Relaxed point defects in TaNaPd6 (Pmmn)

Each is one defect in a periodic cell, named by the atoms that it adds and removes. Nearby atoms may have rearranged, and its site needn't be the most stable one. Unless it was free, the lattice is the bulk crystal's, which may come from another functional.

One interstitial He atom (HeNa8Pd48Ta8), relaxed in r2SCAN with the lattice free:
65
Lattice="-7.8595 -7.9641 0 7.8595 0 -8.0456 15.719 -15.9281 -16.0911" pbc="T T T"
Pd 18.658 -19.952 -23.184
Pd 20.599 -17.92 -23.203
Pd 22.571 -15.923 -23.176
Pd 14.687 -21.94 -21.241
Pd 20.605 -15.898 -21.167
He 16.702 -17.92 -20.991
Pd 10.815 -19.853 -19.07
Pd 14.749 -15.976 -19.054
Na 16.702 -13.922 -19.108
Pd 12.791 -17.92 -19.007
Pd 8.842 -19.929 -17.087
Pd 12.761 -19.874 -17.065
Ta 10.811 -17.92 -17.147
Ta 14.703 -17.92 -17.083
Pd 12.761 -15.967 -17.065
Pd 14.721 -13.95 -17.025
Pd 8.842 -17.92 -15.308
Pd 12.805 -9.956 -15.158
Pd 10.799 -15.888 -15.138
Ta 8.842 -13.902 -15.084
Ta 12.772 -13.938 -15.072
Pd 10.832 -11.953 -15.13
Pd 14.745 -11.988 -15.138
Pd 14.745 -7.924 -15.138
Pd 8.842 -15.695 -13.174
Pd 6.828 -13.901 -13.195
Pd 10.857 -13.901 -13.195
Na 6.851 -17.92 -13.084
Pd 8.842 -12.004 -13.148
Pd 12.798 -11.978 -13.122
Na 10.809 -9.956 -13.079
Pd 12.798 -7.934 -13.122
Na 4.912 -13.938 -11.062
Na 8.842 -5.991 -11.062
Pd 2.956 -15.988 -11.024
Pd 2.936 -11.901 -11.008
Pd 6.869 -11.889 -11.024
Pd 4.893 -9.956 -10.962
Pd 8.842 -9.956 -10.954
Pd 6.869 -8.024 -11.024
Ta 6.873 -9.956 -9.102
Pd 0.983 -15.911 -9.041
Pd 2.963 -13.926 -8.979
Pd 0.983 -11.96 -8.976
Pd 4.924 -11.91 -9.02
Ta 2.981 -9.956 -9.037
Pd 4.924 -8.003 -9.02
Pd 6.862 -5.962 -8.979
Pd 0.983 -9.956 -7.117
Pd 2.973 -7.959 -7.084
Pd 6.852 -3.989 -7.084
Ta 0.983 -6.01 -7.038
Ta 4.912 -5.974 -7.026
Pd 0.983 -7.908 -5.103
Pd 2.997 -6.012 -5.149
Pd 0.983 -4.218 -5.129
Pd 4.886 -4.014 -5.076
Na -0.984 -9.956 -5.033
Na 2.974 -1.992 -5.038
Pd -4.924 -8.012 -2.963
Na -2.947 -5.974 -3.017
Pd -0.97 -3.937 -2.963
Pd 0.983 -1.992 -2.711
Pd -6.877 -7.953 -0.93
Pd -4.896 -5.986 -0.934
